Relaxed surfaces of Ba25Ra7O32 (Pm-3m)

Miller indices refer to the conventional cell with roughly a = 11.2 Å. A slab's termination, or an adsorbate's site, needn't be the most stable one. Unless it was free, the lattice is the bulk crystal's, which may come from another functional.

A (100) slab (25 Ba, 32 O and 7 Ra atoms), relaxed in r2SCAN with the first 32 atoms held:
64
Lattice="11.176 0 0 0 11.176 0 0 0 24.3016" pbc="T T F"
Ba 0 0 10.754
O 2.751 0 10.754
Ra 5.588 0 10.754
O 8.425 0 10.754
O 0 2.751 10.754
Ba 2.785 2.785 10.754
O 5.588 2.787 10.754
Ba 8.391 2.785 10.754
Ra 0 5.588 10.754
O 2.787 5.588 10.754
Ra 5.588 5.588 10.754
O 8.389 5.588 10.754
O 0 8.425 10.754
Ba 2.785 8.391 10.754
O 5.588 8.389 10.754
Ba 8.391 8.391 10.754
O 0 0 13.505
Ba 2.785 0 13.539
O 5.588 0 13.54
Ba 8.391 0 13.539
Ba 0 2.785 13.539
O 2.793 2.793 13.547
Ba 5.588 2.794 13.547
O 8.383 2.793 13.547
O 0 5.588 13.54
Ba 2.794 5.588 13.547
O 5.588 5.588 13.546
Ba 8.383 5.588 13.547
Ba 0 8.391 13.539
O 2.793 8.383 13.547
Ba 5.588 8.383 13.547
O 8.383 8.383 13.547
Ba 2.781 0 8.041
Ba 8.395 0 8.041
Ba 0 2.781 8.041
Ba 5.588 2.792 8.022
Ba 2.792 5.588 8.022
Ba 8.384 5.588 8.022
Ba 0 8.395 8.041
Ba 5.588 8.384 8.022
O 0 0 8.122
O 5.588 0 8.066
O 0 5.588 8.066
O 5.588 5.588 8.054
O 2.793 2.793 8.167
O 8.383 2.793 8.167
O 2.793 8.383 8.167
O 8.383 8.383 8.167
O 2.788 0 16.134
O 8.388 0 16.134
O 0 2.788 16.134
O 5.588 2.793 16.138
O 2.793 5.588 16.138
O 8.383 5.588 16.138
O 0 8.388 16.134
O 5.588 8.383 16.138
Ba 2.793 2.793 16.2
Ba 8.383 2.793 16.2
Ba 2.793 8.383 16.2
Ba 8.383 8.383 16.2
Ra 0 0 16.372
Ra 5.588 0 16.362
Ra 0 5.588 16.362
Ra 5.588 5.588 16.371

A (310) slab (75 Ba, 96 O and 21 Ra atoms), relaxed in r2SCAN with the first 64 atoms held:
192
Lattice="11.176 0 0 0 35.3417 0 0 0 25.6854" pbc="T T F"
Ba 0 0.011 11.505
O 2.793 0.001 11.5
Ba 5.588 0.001 11.5
O 8.383 0.001 11.5
Ra 0 8.835 11.5
O 2.787 8.835 11.5
Ra 5.588 8.835 11.5
O 8.389 8.835 11.5
Ba 0 17.66 11.494
O 2.793 17.67 11.499
Ba 5.588 17.67 11.5
O 8.383 17.67 11.499
Ra 0 26.506 11.5
O 2.787 26.506 11.5
Ra 5.588 26.506 11.5
O 8.389 26.506 11.5
O 0 15.007 12.343
O 0 6.144 12.397
Ba 2.785 6.176 12.386
O 5.588 6.178 12.386
Ba 8.391 6.176 12.386
Ba 2.785 15.017 12.375
O 5.588 15.018 12.376
Ba 8.391 15.017 12.375
O 0 23.863 12.381
Ba 2.794 23.856 12.383
O 5.588 23.857 12.383
Ba 8.383 23.856 12.383
O 0 32.693 12.39
Ba 2.794 32.691 12.384
O 5.588 32.692 12.385
Ba 8.383 32.691 12.384
Ba 0 3.534 13.267
O 2.751 3.534 13.267
Ra 5.588 3.534 13.267
O 8.425 3.534 13.267
Ba 0 12.375 13.256
O 2.793 12.37 13.266
Ba 5.588 12.37 13.266
O 8.383 12.37 13.266
Ra 0 21.205 13.267
O 2.793 21.205 13.267
Ra 5.588 21.205 13.267
O 8.383 21.205 13.267
Ba 0 30.035 13.278
O 2.793 30.04 13.268
Ba 5.588 30.04 13.267
O 8.383 30.04 13.268
O 0 0.924 14.137
Ba 2.785 0.892 14.148
O 5.588 0.891 14.148
Ba 8.391 0.892 14.148
O 0 9.717 14.143
Ba 2.794 9.719 14.15
O 5.588 9.719 14.149
Ba 8.383 9.719 14.15
O 0 18.547 14.153
Ba 2.794 18.554 14.151
O 5.588 18.553 14.151
Ba 8.383 18.554 14.151
O 0 27.403 14.191
Ba 2.785 27.393 14.159
O 5.588 27.392 14.157
Ba 8.391 27.393 14.159
Ra 0 1.553 7.89
Ra 5.588 1.55 7.881
Ba 0 10.281 7.948
Ba 5.588 10.256 7.947
Ra 0 19.18 7.871
Ra 5.588 19.187 7.871
Ba 0 27.926 7.946
Ba 5.588 27.923 7.943
O 2.788 1.438 8.23
O 8.388 1.438 8.23
O 2.789 10.219 8.209
O 8.387 10.219 8.209
O 2.785 19.083 8.218
O 8.391 19.083 8.218
O 2.793 27.883 8.21
O 8.383 27.883 8.21
Ba 2.787 7.839 8.879
Ba 8.389 7.839 8.879
O 0 7.931 8.909
O 5.588 7.918 8.9
Ba 2.782 16.72 8.943
Ba 8.394 16.72 8.943
Ba 2.794 25.505 8.88
Ba 8.382 25.505 8.88
O 0 25.584 8.908
O 5.588 25.582 8.901
O 0 16.815 9.014
O 5.588 16.851 9.004
Ba 2.793 34.423 8.952
Ba 8.383 34.423 8.952
O 5.588 34.548 9
O 0 34.552 9.002
Ra 5.588 31.847 9.744
Ba 5.588 5.362 9.84
Ba 0 14.184 9.822
Ra 5.588 14.172 9.752
Ba 0 23.021 9.839
Ba 5.588 23.022 9.841
Ra 0 31.849 9.75
Ba 0 5.347 9.855
O 2.794 5.378 10.037
O 8.382 5.378 10.037
O 2.754 14.215 10.043
O 8.422 14.215 10.043
O 2.792 23.043 10.039
O 8.384 23.043 10.039
O 2.794 31.889 10.046
O 8.382 31.889 10.046
O 0 11.507 10.139
O 5.588 11.456 10.144
O 0 29.118 10.146
O 5.588 29.116 10.141
O 0 2.688 10.236
O 5.588 2.685 10.202
O 0 20.341 10.178
O 5.588 20.345 10.181
Ba 2.792 2.688 10.449
Ba 8.384 2.688 10.449
Ba 2.784 11.489 10.405
Ba 8.392 11.489 10.405
Ba 2.793 20.344 10.427
Ba 8.383 20.344 10.427
Ba 2.795 29.148 10.412
Ba 8.381 29.148 10.412
Ba 0 7.048 15.206
Ba 5.588 7.048 15.225
Ra 0 15.902 15.247
Ra 5.588 15.899 15.239
Ba 0 24.72 15.23
Ba 5.588 24.734 15.247
Ra 0 33.565 15.24
Ra 5.588 33.573 15.242
O 2.79 7.063 15.41
O 8.386 7.063 15.41
O 2.783 24.741 15.432
O 8.393 24.741 15.432
O 2.792 15.89 15.54
O 8.384 15.89 15.54
O 2.787 33.565 15.537
O 8.389 33.565 15.537
O 0 4.361 15.635
O 0 13.145 15.599
O 5.588 13.144 15.606
O 0 30.791 15.626
O 5.588 30.814 15.607
O 5.588 4.376 15.688
O 5.588 22.049 15.704
O 0 22.051 15.704
Ba 2.773 4.37 15.802
Ba 8.403 4.37 15.802
Ba 2.794 13.18 15.782
Ba 8.382 13.18 15.782
Ba 2.799 22.049 15.824
Ba 8.377 22.049 15.824
Ba 2.784 30.851 15.798
Ba 8.392 30.851 15.798
O 2.794 1.772 16.616
O 8.382 1.772 16.616
O 2.793 10.546 16.649
O 8.383 10.546 16.649
O 2.794 19.439 16.62
O 8.382 19.439 16.62
O 2.761 28.235 16.647
O 8.416 28.235 16.647
Ba 0 1.894 16.746
Ba 5.588 1.899 16.771
Ba 0 19.56 16.771
Ba 5.588 19.561 16.77
Ba 0 28.347 16.755
Ra 0 10.714 16.876
Ra 5.588 10.716 16.884
Ra 5.588 28.397 16.882
O 0 8.22 17.449
O 0 25.952 17.448
O 5.588 8.226 17.456
O 0 17.223 17.537
O 5.588 17.224 17.538
O 5.588 25.92 17.463
O 0 34.9 17.521
O 5.588 34.901 17.536
Ba 2.792 8.183 17.641
Ba 8.384 8.183 17.641
Ba 2.797 17.138 17.72
Ba 8.379 17.138 17.72
Ba 2.764 25.893 17.657
Ba 8.412 25.893 17.657
Ba 2.794 34.815 17.716
Ba 8.382 34.815 17.716
